Relaxed surfaces of La2Cu2Ge3 (Cmcm)

Miller indices refer to the conventional cell with roughly a = 4.5 Å, b = 18.7 Å, c = 6.9 Å. A slab's termination, or an adsorbate's site, needn't be the most stable one. Unless it was free, the lattice is the bulk crystal's, which may come from another functional.

A (112) slab (12 Cu, 18 Ge and 12 La atoms), relaxed in RPBE with the first 14 atoms held:
42
Lattice="9.7191 0 0 -2.1125 11.2372 0 0 0 22.8686" pbc="T T F"
Cu 5.754 1.374 10.554
Ge 4.575 3.769 10.826
Ge 6.98 7.418 10.898
La 4.639 9.598 10.993
Ge 0.627 2.234 11.241
La 7.721 4.36 11.294
Cu 4.698 6.408 11.292
Ge 8.036 1.222 11.628
Cu 1.852 8.285 11.576
La -1.171 10.333 11.574
La 1.911 5.095 11.876
Ge -0.43 7.275 11.971
Ge 1.975 10.924 12.042
Cu 2.908 2.082 12.315
Ge 8.056 4.31 8.041
Cu 4.604 9.319 8.192
Ge 5.613 0.274 8.331
La 5.622 6.088 8.371
Ge -0.551 10.256 8.399
La 8.685 0.969 8.503
Cu 6.13 2.91 8.708
Ge 7.057 8.894 8.693
La -0.094 7.005 8.806
La 2.977 1.634 9.077
Ge 0.564 3.758 9.077
Cu 2.779 4.984 9.078
Ge 3.04 7.463 9.385
Cu 1.748 9.81 9.412
Cu 4.803 4.883 13.457
Ge 3.511 7.23 13.483
La 5.685 1.821 13.791
Cu 3.771 9.709 13.791
Ge 5.986 10.935 13.792
La 6.645 7.688 14.062
Cu 2.533 0.546 14.161
Ge -0.506 5.799 14.176
La -0.023 2.487 14.365
Ge 3.05 3.182 14.537
Ge 7.101 4.437 14.469
La 0.928 8.605 14.498
Cu 1.947 5.374 14.676
Ge -1.506 10.383 14.827

A (112) slab with O added as an adsorbate (12 Cu, 18 Ge, 12 La and 1 O atoms), relaxed in RPBE with the first 24 atoms held:
43
Lattice="9.7191 0 0 -2.1125 11.2372 0 0 0 22.8686" pbc="T T F"
Ge 8.056 4.31 6.791
Cu 4.604 9.319 6.942
Ge 5.613 0.274 7.081
La 5.622 6.088 7.121
Ge -0.551 10.256 7.149
La 8.685 0.969 7.253
Ge 7.057 8.894 7.443
Cu 6.13 2.91 7.458
La -0.094 7.005 7.556
La 2.977 1.634 7.827
Ge 0.564 3.758 7.827
Cu 2.779 4.984 7.828
Ge 3.04 7.463 8.135
Cu 1.748 9.81 8.162
Cu 5.754 1.374 9.304
Ge 4.575 3.769 9.576
Ge 6.98 7.418 9.648
La 4.639 9.598 9.743
Ge 0.627 2.234 9.991
La 7.721 4.36 10.044
Cu 4.698 6.408 10.042
Cu 1.852 8.285 10.326
La -1.171 10.333 10.324
Ge 8.036 1.222 10.378
Ge 1.901 11.033 10.408
La 1.9 5.104 10.579
Cu 3.038 2.113 10.815
Ge -0.423 7.238 10.785
Cu 4.834 4.793 12.153
Ge 3.577 7.197 12.188
Ge 6.138 10.888 12.469
Cu 2.358 0.767 12.786
La 5.544 1.317 12.831
La 6.735 7.628 12.809
Ge -0.48 5.712 12.908
Cu 4.224 9.453 12.925
La -0.052 2.514 13.125
Ge 3.063 3.185 13.127
Ge 7.072 4.314 13.162
La 1.274 8.958 13.298
Cu 2.013 5.409 13.363
Ge -1.424 10.428 13.583
O 2.741 10.572 13.748

A (112) slab with O added as an adsorbate (12 Cu, 18 Ge, 12 La and 1 O atoms), relaxed in RPBE with the first 24 atoms held:
43
Lattice="9.7191 0 0 -2.1125 11.2372 0 0 0 22.8686" pbc="T T F"
Ge 8.056 4.31 6.791
Cu 4.604 9.319 6.942
Ge 5.613 0.274 7.081
La 5.622 6.088 7.121
Ge -0.551 10.256 7.149
La 8.685 0.969 7.253
Ge 7.057 8.894 7.443
Cu 6.13 2.91 7.458
La -0.094 7.005 7.556
La 2.977 1.634 7.827
Ge 0.564 3.758 7.827
Cu 2.779 4.984 7.828
Ge 3.04 7.463 8.135
Cu 1.748 9.81 8.162
Cu 5.754 1.374 9.304
Ge 4.575 3.769 9.576
Ge 6.98 7.418 9.648
La 4.639 9.598 9.743
Ge 0.627 2.234 9.991
La 7.721 4.36 10.044
Cu 4.698 6.408 10.042
Cu 1.852 8.285 10.326
La -1.171 10.333 10.324
Ge 8.036 1.222 10.378
La 1.867 5.069 10.589
Ge -0.42 7.217 10.71
Cu 3.066 2.119 10.844
Ge 1.96 10.855 10.971
Cu 4.748 4.75 12.107
Ge 3.511 7.209 12.199
Cu 3.77 9.687 12.549
Ge 6.019 10.847 12.461
La 5.764 1.798 12.686
Cu 2.515 0.624 12.798
Ge -0.491 5.745 12.816
La 6.665 7.711 12.797
La -0.164 2.456 13.193
Ge 3.022 3.126 13.202
La 0.935 8.573 13.236
Cu 1.982 5.344 13.381
Ge 6.807 4.794 13.554
Ge -1.472 10.432 13.561
O 7.393 2.992 13.906

A (112) slab (12 Cu, 18 Ge and 12 La atoms), relaxed in RPBE with the first 24 atoms held:
42
Lattice="9.7191 0 0 -2.1125 11.2372 0 0 0 22.8686" pbc="T T F"
Ge 8.056 4.31 6.791
Cu 4.604 9.319 6.942
Ge 5.613 0.274 7.081
La 5.622 6.088 7.121
Ge -0.551 10.256 7.149
La 8.685 0.969 7.253
Ge 7.057 8.894 7.443
Cu 6.13 2.91 7.458
La -0.094 7.005 7.556
La 2.977 1.634 7.827
Ge 0.564 3.758 7.827
Cu 2.779 4.984 7.828
Ge 3.04 7.463 8.135
Cu 1.748 9.81 8.162
Cu 5.754 1.374 9.304
Ge 4.575 3.769 9.576
Ge 6.98 7.418 9.648
La 4.639 9.598 9.743
Ge 0.627 2.234 9.991
La 7.721 4.36 10.044
Cu 4.698 6.408 10.042
Cu 1.852 8.285 10.326
La -1.171 10.333 10.324
Ge 8.036 1.222 10.378
La 1.893 5.083 10.599
Ge -0.421 7.2 10.725
Cu 3.032 2.103 10.833
Ge 1.965 10.849 10.959
Cu 4.787 4.873 12.205
Ge 3.514 7.218 12.228
Ge 5.991 10.929 12.533
La 5.699 1.815 12.552
Cu 3.798 9.686 12.556
Cu 2.533 0.624 12.805
La 6.654 7.693 12.81
Ge -0.508 5.8 12.966
La -0.044 2.486 13.12
Ge 3.022 3.153 13.17
Ge 7.093 4.434 13.209
La 0.929 8.607 13.24
Cu 1.966 5.37 13.394
Ge -1.483 10.433 13.544

A (112) slab with CO added as an adsorbate (1 C, 12 Cu, 18 Ge, 12 La and 1 O atoms), relaxed in RPBE with the first 24 atoms held:
44
Lattice="9.7191 0 0 -2.1125 11.2372 0 0 0 22.8686" pbc="T T F"
Ge 8.056 4.31 6.791
Cu 4.604 9.319 6.942
Ge 5.613 0.274 7.081
La 5.622 6.088 7.121
Ge -0.551 10.256 7.149
La 8.685 0.969 7.253
Ge 7.057 8.894 7.443
Cu 6.13 2.91 7.458
La -0.094 7.005 7.556
La 2.977 1.634 7.827
Ge 0.564 3.758 7.827
Cu 2.779 4.984 7.828
Ge 3.04 7.463 8.135
Cu 1.748 9.81 8.162
Cu 5.754 1.374 9.304
Ge 4.575 3.769 9.576
Ge 6.98 7.418 9.648
La 4.639 9.598 9.743
Ge 0.627 2.234 9.991
La 7.721 4.36 10.044
Cu 4.698 6.408 10.042
Cu 1.852 8.285 10.326
La -1.171 10.333 10.324
Ge 8.036 1.222 10.378
La 1.892 5.077 10.652
Ge -0.415 7.211 10.707
Cu 3.021 2.08 10.809
Ge 1.964 10.852 10.955
Cu 4.812 4.879 12.187
Ge 3.51 7.217 12.212
La 5.691 1.823 12.543
Ge 5.986 10.937 12.547
Cu 3.799 9.685 12.555
Cu 2.538 0.639 12.819
La 6.661 7.687 12.809
Ge -0.486 5.768 12.881
La -0.052 2.48 13.111
Ge 3.014 3.195 13.108
Ge 7.095 4.448 13.218
La 0.936 8.595 13.251
Ge -1.476 10.425 13.533
Cu 1.979 5.427 13.668
C 2.243 5.789 15.46
O 2.463 5.976 16.582

A (112) slab with CO added as an adsorbate (1 C, 12 Cu, 18 Ge, 12 La and 1 O atoms), relaxed in RPBE with the first 24 atoms held:
44
Lattice="9.7191 0 0 -2.1125 11.2372 0 0 0 22.8686" pbc="T T F"
Ge 8.056 4.31 6.791
Cu 4.604 9.319 6.942
Ge 5.613 0.274 7.081
La 5.622 6.088 7.121
Ge -0.551 10.256 7.149
La 8.685 0.969 7.253
Ge 7.057 8.894 7.443
Cu 6.13 2.91 7.458
La -0.094 7.005 7.556
La 2.977 1.634 7.827
Ge 0.564 3.758 7.827
Cu 2.779 4.984 7.828
Ge 3.04 7.463 8.135
Cu 1.748 9.81 8.162
Cu 5.754 1.374 9.304
Ge 4.575 3.769 9.576
Ge 6.98 7.418 9.648
La 4.639 9.598 9.743
Ge 0.627 2.234 9.991
La 7.721 4.36 10.044
Cu 4.698 6.408 10.042
Cu 1.852 8.285 10.326
La -1.171 10.333 10.324
Ge 8.036 1.222 10.378
La 1.894 5.095 10.601
Ge -0.421 7.205 10.723
Cu 3.041 2.127 10.82
Ge 2 10.865 10.916
Cu 4.771 4.87 12.221
Ge 3.534 7.277 12.153
Ge 6.048 10.909 12.47
La 5.699 1.815 12.572
Cu 2.51 0.627 12.739
La 6.68 7.681 12.798
Cu 3.873 9.73 12.842
Ge -0.488 5.801 12.964
La -0.03 2.496 13.126
Ge 3.025 3.151 13.172
Ge 7.099 4.436 13.204
La 0.927 8.613 13.231
Cu 2.024 5.402 13.379
Ge -1.475 10.449 13.571
C 3.382 10.141 14.576
O 3.209 10.301 15.722

A (112) slab with CO added as an adsorbate (1 C, 12 Cu, 18 Ge, 12 La and 1 O atoms), relaxed in RPBE with the first 24 atoms held:
44
Lattice="9.7191 0 0 -2.1125 11.2372 0 0 0 22.8686" pbc="T T F"
Ge 8.056 4.31 6.791
Cu 4.604 9.319 6.942
Ge 5.613 0.274 7.081
La 5.622 6.088 7.121
Ge -0.551 10.256 7.149
La 8.685 0.969 7.253
Ge 7.057 8.894 7.443
Cu 6.13 2.91 7.458
La -0.094 7.005 7.556
La 2.977 1.634 7.827
Ge 0.564 3.758 7.827
Cu 2.779 4.984 7.828
Ge 3.04 7.463 8.135
Cu 1.748 9.81 8.162
Cu 5.754 1.374 9.304
Ge 4.575 3.769 9.576
Ge 6.98 7.418 9.648
La 4.639 9.598 9.743
Ge 0.627 2.234 9.991
La 7.721 4.36 10.044
Cu 4.698 6.408 10.042
Cu 1.852 8.285 10.326
La -1.171 10.333 10.324
Ge 8.036 1.222 10.378
La 1.887 5.1 10.582
Ge -0.427 7.214 10.736
Cu 3.031 2.118 10.825
Ge 1.978 10.918 10.812
Cu 4.811 4.823 12.163
Ge 3.549 7.208 12.189
Ge 6.048 10.889 12.461
La 5.692 1.73 12.685
Cu 3.875 9.625 12.715
Cu 2.53 0.61 12.761
La 6.679 7.677 12.819
Ge -0.501 5.797 12.963
La -0.014 2.49 13.122
Ge 3.022 3.177 13.13
Ge 7.103 4.414 13.192
La 1.018 8.668 13.284
Cu 1.986 5.402 13.369
Ge -1.466 10.445 13.549
C 2.666 10.499 14.185
O 5.258 0.164 14.833

A (112) slab with N added as an adsorbate (12 Cu, 18 Ge, 12 La and 1 N atoms), relaxed in RPBE with the first 24 atoms held:
43
Lattice="9.7191 0 0 -2.1125 11.2372 0 0 0 22.8686" pbc="T T F"
Ge 8.056 4.31 6.791
Cu 4.604 9.319 6.942
Ge 5.613 0.274 7.081
La 5.622 6.088 7.121
Ge -0.551 10.256 7.149
La 8.685 0.969 7.253
Ge 7.057 8.894 7.443
Cu 6.13 2.91 7.458
La -0.094 7.005 7.556
La 2.977 1.634 7.827
Ge 0.564 3.758 7.827
Cu 2.779 4.984 7.828
Ge 3.04 7.463 8.135
Cu 1.748 9.81 8.162
Cu 5.754 1.374 9.304
Ge 4.575 3.769 9.576
Ge 6.98 7.418 9.648
La 4.639 9.598 9.743
Ge 0.627 2.234 9.991
La 7.721 4.36 10.044
Cu 4.698 6.408 10.042
Cu 1.852 8.285 10.326
La -1.171 10.333 10.324
Ge 8.036 1.222 10.378
Ge 1.935 11.013 10.409
La 1.915 5.093 10.574
Ge -0.416 7.231 10.781
Cu 2.968 2.029 10.857
Cu 4.836 4.808 12.173
Ge 3.579 7.238 12.188
Ge 6.102 10.843 12.448
La 5.617 1.455 12.817
La 6.69 7.648 12.811
Cu 3.991 9.629 12.845
Ge -0.456 5.673 12.87
Cu 2.73 0.543 12.963
La 0.057 2.432 13.092
Ge 3.057 3.151 13.103
Ge 7.118 4.352 13.188
Cu 2.058 5.391 13.352
La 1.174 8.821 13.407
N 2.416 10.725 13.441
Ge -1.423 10.455 13.54
